Relaxed structures from a DFT study of RuO3 adsorbed on Ru(10-15)

They can include metastable forms and reference structures, such as a clean host or a free molecule. Learned potentials proposed many of the starting structures, and made any amorphous part.

A slab (O3Ru81), relaxed in rev-vdW-DF2 with the first 40 atoms held:
84
Lattice="12.5651 0 0 -1.1695 10.7792 0 0 0 22.5" pbc="T T F"
Ru 6.883 0.747 6
Ru 6.591 3.442 6
Ru 6.299 6.136 6
Ru 6.006 8.831 6
Ru 0.308 0.034 6.134
Ru 0.016 2.728 6.134
Ru -0.276 5.423 6.134
Ru -0.569 8.118 6.134
Ru 4.544 1.856 6.804
Ru 4.252 4.551 6.804
Ru 3.96 7.246 6.804
Ru 3.667 9.941 6.804
Ru 10.535 1.143 6.937
Ru 10.242 3.838 6.937
Ru 9.95 6.533 6.937
Ru 9.657 9.227 6.937
Ru 2.498 0.271 7.607
Ru 2.205 2.966 7.607
Ru 1.913 5.661 7.607
Ru 1.621 8.355 7.607
Ru 8.196 2.252 7.741
Ru 7.903 4.947 7.741
Ru 7.611 7.642 7.741
Ru 7.318 10.337 7.741
Ru 0.159 1.381 8.411
Ru -0.134 4.075 8.411
Ru -0.426 6.77 8.411
Ru -0.718 9.465 8.411
Ru 6.149 0.667 8.544
Ru 5.857 3.362 8.544
Ru 5.564 6.057 8.544
Ru 5.272 8.752 8.544
Ru 10.385 2.49 9.214
Ru 10.092 5.185 9.214
Ru 9.8 7.88 9.214
Ru 9.508 10.574 9.214
Ru 3.81 1.777 9.348
Ru 3.518 4.471 9.348
Ru 3.225 7.166 9.348
Ru 2.933 9.861 9.348
Ru 8.325 0.893 10.009
Ru 8.05 3.614 10.02
Ru 7.764 6.295 10.009
Ru 7.473 8.986 10.016
Ru 1.765 0.202 10.125
Ru 1.472 2.876 10.125
Ru 1.188 5.584 10.116
Ru 0.896 8.277 10.117
Ru 6.007 2.019 10.782
Ru 5.71 4.709 10.799
Ru 5.424 7.4 10.803
Ru 5.125 10.096 10.799
Ru 11.692 4.001 10.939
Ru 11.383 6.692 10.94
Ru 11.093 9.385 10.944
Ru 12.004 1.297 10.955
Ru 3.936 0.424 11.639
Ru 3.356 5.817 11.644
Ru 3.062 8.512 11.645
Ru 9.641 2.438 11.683
Ru 3.637 3.125 11.652
Ru 9.342 5.12 11.729
Ru 9.047 7.795 11.732
Ru 8.745 10.466 11.728
Ru 1.3 4.231 12.331
Ru 0.986 6.932 12.326
Ru 0.705 9.622 12.332
Ru 1.572 1.532 12.372
Ru 7.323 3.486 12.531
Ru 6.977 6.18 12.472
Ru 6.674 8.905 12.476
Ru 7.593 0.802 12.603
Ru 11.886 2.724 13.131
Ru 11.617 5.392 13.094
Ru 11.326 8.025 13.093
Ru 5.26 1.941 13.227
Ru 5.008 4.643 13.232
Ru 4.742 7.322 13.232
Ru 4.426 10.002 13.232
Ru 10.996 10.698 13.152
Ru 9.761 1.157 13.978
O 7.998 2.154 14.037
O 10.788 2.719 14.618
O 9.855 10.679 14.634

A slab (O3Ru81), relaxed in rev-vdW-DF2 with the first 40 atoms held:
84
Lattice="12.5651 0 0 -1.1695 10.7792 0 0 0 22.5" pbc="T T F"
Ru 6.883 0.747 6
Ru 6.591 3.442 6
Ru 6.299 6.136 6
Ru 6.006 8.831 6
Ru 0.308 0.034 6.134
Ru 0.016 2.728 6.134
Ru -0.276 5.423 6.134
Ru -0.569 8.118 6.134
Ru 4.544 1.856 6.804
Ru 4.252 4.551 6.804
Ru 3.96 7.246 6.804
Ru 3.667 9.941 6.804
Ru 10.535 1.143 6.937
Ru 10.242 3.838 6.937
Ru 9.95 6.533 6.937
Ru 9.657 9.227 6.937
Ru 2.498 0.271 7.607
Ru 2.205 2.966 7.607
Ru 1.913 5.661 7.607
Ru 1.621 8.355 7.607
Ru 8.196 2.252 7.741
Ru 7.903 4.947 7.741
Ru 7.611 7.642 7.741
Ru 7.318 10.337 7.741
Ru 0.159 1.381 8.411
Ru -0.134 4.075 8.411
Ru -0.426 6.77 8.411
Ru -0.718 9.465 8.411
Ru 6.149 0.667 8.544
Ru 5.857 3.362 8.544
Ru 5.564 6.057 8.544
Ru 5.272 8.752 8.544
Ru 10.385 2.49 9.214
Ru 10.092 5.185 9.214
Ru 9.8 7.88 9.214
Ru 9.508 10.574 9.214
Ru 3.81 1.777 9.348
Ru 3.518 4.471 9.348
Ru 3.225 7.166 9.348
Ru 2.933 9.861 9.348
Ru 8.348 0.905 10.008
Ru 8.053 3.586 10.019
Ru 7.739 6.302 10.009
Ru 7.471 8.994 10.017
Ru 1.773 0.189 10.117
Ru 1.483 2.887 10.117
Ru 1.178 5.588 10.127
Ru 0.89 8.267 10.122
Ru 6.003 2.015 10.801
Ru 5.712 4.709 10.785
Ru 5.419 7.411 10.797
Ru 5.13 10.104 10.8
Ru 11.967 1.294 10.94
Ru 11.694 3.989 10.939
Ru 11.095 9.38 10.944
Ru 11.417 6.697 10.955
Ru 3.937 0.438 11.648
Ru 3.656 3.116 11.641
Ru 3.347 5.816 11.64
Ru 9.637 2.392 11.726
Ru 9.355 5.075 11.683
Ru 9.033 7.822 11.728
Ru 3.05 8.509 11.652
Ru 8.755 10.495 11.731
Ru 1.564 1.526 12.328
Ru 1.295 4.225 12.334
Ru 0.715 9.615 12.328
Ru 0.99 6.925 12.37
Ru 7.556 0.85 12.471
Ru 7.315 3.561 12.533
Ru 6.674 8.907 12.477
Ru 7.003 6.238 12.602
Ru 11.913 2.612 13.095
Ru 11.611 5.277 13.131
Ru 11.031 10.759 13.094
Ru 5.308 1.93 13.237
Ru 4.971 4.624 13.23
Ru 4.709 7.35 13.23
Ru 11.279 8.076 13.151
Ru 4.442 10.035 13.228
O 7.687 5.006 14.038
Ru 9.2 6.354 13.979
O 10.534 5.047 14.616
O 10.163 7.852 14.637

A slab (O3Ru81), relaxed in rev-vdW-DF2 with the first 40 atoms held:
84
Lattice="12.5651 0 0 -1.1695 10.7792 0 0 0 22.5" pbc="T T F"
Ru 6.883 0.747 6
Ru 6.591 3.442 6
Ru 6.299 6.136 6
Ru 6.006 8.831 6
Ru 0.308 0.034 6.134
Ru 0.016 2.728 6.134
Ru -0.276 5.423 6.134
Ru -0.569 8.118 6.134
Ru 4.544 1.856 6.804
Ru 4.252 4.551 6.804
Ru 3.96 7.246 6.804
Ru 3.667 9.941 6.804
Ru 10.535 1.143 6.937
Ru 10.242 3.838 6.937
Ru 9.95 6.533 6.937
Ru 9.657 9.227 6.937
Ru 2.498 0.271 7.607
Ru 2.205 2.966 7.607
Ru 1.913 5.661 7.607
Ru 1.621 8.355 7.607
Ru 8.196 2.252 7.741
Ru 7.903 4.947 7.741
Ru 7.611 7.642 7.741
Ru 7.318 10.337 7.741
Ru 0.159 1.381 8.411
Ru -0.134 4.075 8.411
Ru -0.426 6.77 8.411
Ru -0.718 9.465 8.411
Ru 6.149 0.667 8.544
Ru 5.857 3.362 8.544
Ru 5.564 6.057 8.544
Ru 5.272 8.752 8.544
Ru 10.385 2.49 9.214
Ru 10.092 5.185 9.214
Ru 9.8 7.88 9.214
Ru 9.508 10.574 9.214
Ru 3.81 1.777 9.348
Ru 3.518 4.471 9.348
Ru 3.225 7.166 9.348
Ru 2.933 9.861 9.348
Ru 8.333 0.917 10.013
Ru 8.052 3.6 10.014
Ru 7.759 6.296 10.013
Ru 7.458 8.976 10.013
Ru 1.77 0.191 10.116
Ru 1.475 2.896 10.112
Ru 1.181 5.579 10.131
Ru 0.893 8.268 10.114
Ru 5.997 2.021 10.797
Ru 5.715 4.711 10.802
Ru 5.409 7.396 10.801
Ru 5.128 10.1 10.784
Ru 11.976 1.292 10.957
Ru 11.676 3.983 10.966
Ru 11.38 6.698 10.967
Ru 11.098 9.39 10.959
Ru 3.643 3.123 11.645
Ru 3.347 5.823 11.642
Ru 3.063 8.505 11.646
Ru 8.743 10.49 11.649
Ru 3.92 0.425 11.652
Ru 9.619 2.422 11.725
Ru 9.331 5.102 11.731
Ru 9.036 7.782 11.723
Ru 1.607 1.561 12.312
Ru 1.278 4.221 12.338
Ru 0.977 6.928 12.341
Ru 0.729 9.595 12.315
Ru 7.571 0.83 12.548
Ru 7.256 3.505 12.475
Ru 6.961 6.219 12.476
Ru 6.699 8.899 12.553
Ru 11.619 5.35 13.101
Ru 5.284 1.962 13.234
Ru 11.846 2.616 13.161
Ru 5.023 4.636 13.227
Ru 4.708 7.301 13.239
Ru 11.25 8.065 13.162
Ru 4.384 10.024 13.225
Ru 11.185 10.756 13.187
O 6.74 10.276 14.134
Ru 8.654 10.485 14.053
O 11.124 1.186 14.369
O 10.239 9.313 14.367

A slab (O3Ru81), relaxed in rev-vdW-DF2 with the first 40 atoms held:
84
Lattice="12.5651 0 0 -1.1695 10.7792 0 0 0 22.5" pbc="T T F"
Ru 6.883 0.747 6
Ru 6.591 3.442 6
Ru 6.299 6.136 6
Ru 6.006 8.831 6
Ru 0.308 0.034 6.134
Ru 0.016 2.728 6.134
Ru -0.276 5.423 6.134
Ru -0.569 8.118 6.134
Ru 4.544 1.856 6.804
Ru 4.252 4.551 6.804
Ru 3.96 7.246 6.804
Ru 3.667 9.941 6.804
Ru 10.535 1.143 6.937
Ru 10.242 3.838 6.937
Ru 9.95 6.533 6.937
Ru 9.657 9.227 6.937
Ru 2.498 0.271 7.607
Ru 2.205 2.966 7.607
Ru 1.913 5.661 7.607
Ru 1.621 8.355 7.607
Ru 8.196 2.252 7.741
Ru 7.903 4.947 7.741
Ru 7.611 7.642 7.741
Ru 7.318 10.337 7.741
Ru 0.159 1.381 8.411
Ru -0.134 4.075 8.411
Ru -0.426 6.77 8.411
Ru -0.718 9.465 8.411
Ru 6.149 0.667 8.544
Ru 5.857 3.362 8.544
Ru 5.564 6.057 8.544
Ru 5.272 8.752 8.544
Ru 10.385 2.49 9.214
Ru 10.092 5.185 9.214
Ru 9.8 7.88 9.214
Ru 9.508 10.574 9.214
Ru 3.81 1.777 9.348
Ru 3.518 4.471 9.348
Ru 3.225 7.166 9.348
Ru 2.933 9.861 9.348
Ru 8.34 0.904 10.014
Ru 8.062 3.601 10.016
Ru 7.766 6.295 10.006
Ru 7.479 8.992 10.015
Ru 1.76 0.197 10.118
Ru 1.472 2.879 10.119
Ru 1.188 5.582 10.114
Ru 0.897 8.276 10.116
Ru 6.008 2.009 10.805
Ru 5.712 4.71 10.795
Ru 5.42 7.403 10.797
Ru 5.127 10.108 10.806
Ru 11.681 3.997 10.946
Ru 11.382 6.688 10.94
Ru 11.096 9.38 10.946
Ru 11.992 1.302 10.953
Ru 3.92 0.423 11.635
Ru 3.633 3.122 11.648
Ru 3.348 5.821 11.631
Ru 3.058 8.509 11.643
Ru 9.632 2.435 11.733
Ru 9.335 5.107 11.733
Ru 9.042 7.792 11.734
Ru 8.759 10.467 11.735
Ru 1.3 4.231 12.326
Ru 0.988 6.924 12.321
Ru 0.71 9.616 12.329
Ru 1.589 1.535 12.354
Ru 7.245 3.544 12.469
Ru 6.973 6.21 12.471
Ru 6.666 8.877 12.469
Ru 7.525 0.817 12.562
Ru 11.912 2.699 13.13
Ru 11.612 5.387 13.095
Ru 11.324 8.007 13.095
Ru 11.045 10.698 13.13
Ru 5.256 1.97 13.238
Ru 5.018 4.639 13.223
Ru 4.732 7.327 13.228
Ru 4.39 9.983 13.24
Ru 9.757 1.062 14.11
O 7.99 0.875 14.508
O 10.818 2.544 14.64
O 9.937 10.613 14.635

A slab (O3Ru81), relaxed in rev-vdW-DF2 with the first 40 atoms held:
84
Lattice="12.5651 0 0 -1.1695 10.7792 0 0 0 22.5" pbc="T T F"
Ru 6.883 0.747 6
Ru 6.591 3.442 6
Ru 6.299 6.136 6
Ru 6.006 8.831 6
Ru 0.308 0.034 6.134
Ru 0.016 2.728 6.134
Ru -0.276 5.423 6.134
Ru -0.569 8.118 6.134
Ru 4.544 1.856 6.804
Ru 4.252 4.551 6.804
Ru 3.96 7.246 6.804
Ru 3.667 9.941 6.804
Ru 10.535 1.143 6.937
Ru 10.242 3.838 6.937
Ru 9.95 6.533 6.937
Ru 9.657 9.227 6.937
Ru 2.498 0.271 7.607
Ru 2.205 2.966 7.607
Ru 1.913 5.661 7.607
Ru 1.621 8.355 7.607
Ru 8.196 2.252 7.741
Ru 7.903 4.947 7.741
Ru 7.611 7.642 7.741
Ru 7.318 10.337 7.741
Ru 0.159 1.381 8.411
Ru -0.134 4.075 8.411
Ru -0.426 6.77 8.411
Ru -0.718 9.465 8.411
Ru 6.149 0.667 8.544
Ru 5.857 3.362 8.544
Ru 5.564 6.057 8.544
Ru 5.272 8.752 8.544
Ru 10.385 2.49 9.214
Ru 10.092 5.185 9.214
Ru 9.8 7.88 9.214
Ru 9.508 10.574 9.214
Ru 3.81 1.777 9.348
Ru 3.518 4.471 9.348
Ru 3.225 7.166 9.348
Ru 2.933 9.861 9.348
Ru 8.332 0.887 10.024
Ru 8.043 3.617 10.007
Ru 7.761 6.295 10.008
Ru 7.478 9.002 10.03
Ru 1.766 0.201 10.124
Ru 1.471 2.882 10.117
Ru 1.186 5.585 10.113
Ru 0.894 8.277 10.116
Ru 6.003 2.014 10.79
Ru 5.707 4.709 10.798
Ru 5.419 7.398 10.803
Ru 5.125 10.093 10.796
Ru 11.695 3.988 10.944
Ru 11.383 6.692 10.94
Ru 11.1 9.372 10.937
Ru 12.001 1.315 10.952
Ru 3.924 0.426 11.643
Ru 9.632 2.452 11.648
Ru 3.635 3.126 11.643
Ru 3.348 5.815 11.64
Ru 3.055 8.509 11.644
Ru 9.345 5.107 11.721
Ru 9.043 7.775 11.723
Ru 8.736 10.438 11.85
Ru 1.302 4.231 12.331
Ru 0.987 6.928 12.325
Ru 0.707 9.621 12.334
Ru 1.597 1.557 12.357
Ru 7.313 3.485 12.531
Ru 6.969 6.182 12.469
Ru 6.644 8.87 12.482
Ru 7.514 0.827 12.598
Ru 11.606 5.379 13.097
Ru 11.342 8.029 13.089
Ru 11.014 10.696 13.104
Ru 5.237 1.944 13.238
Ru 11.919 2.714 13.151
Ru 5 4.644 13.231
Ru 4.721 7.314 13.231
Ru 4.409 10.003 13.232
Ru 9.779 1.332 13.917
O 9.217 10.284 13.906
O 7.986 2.211 14.055
O 10.879 2.698 14.73
